Relaxed crystal structures

La3Si2 (P4/mbm), relaxed in PBEsol:
{"group": "P4/mbm", "cell": {"a": 7.832, "c": 4.365}, "sites": [["La", "2a", 0, 0, 0], ["La", "4h", 0.1764, 0.6764, 0.5], ["Si", "4g", 0.3904, 0.8904, 0]]}
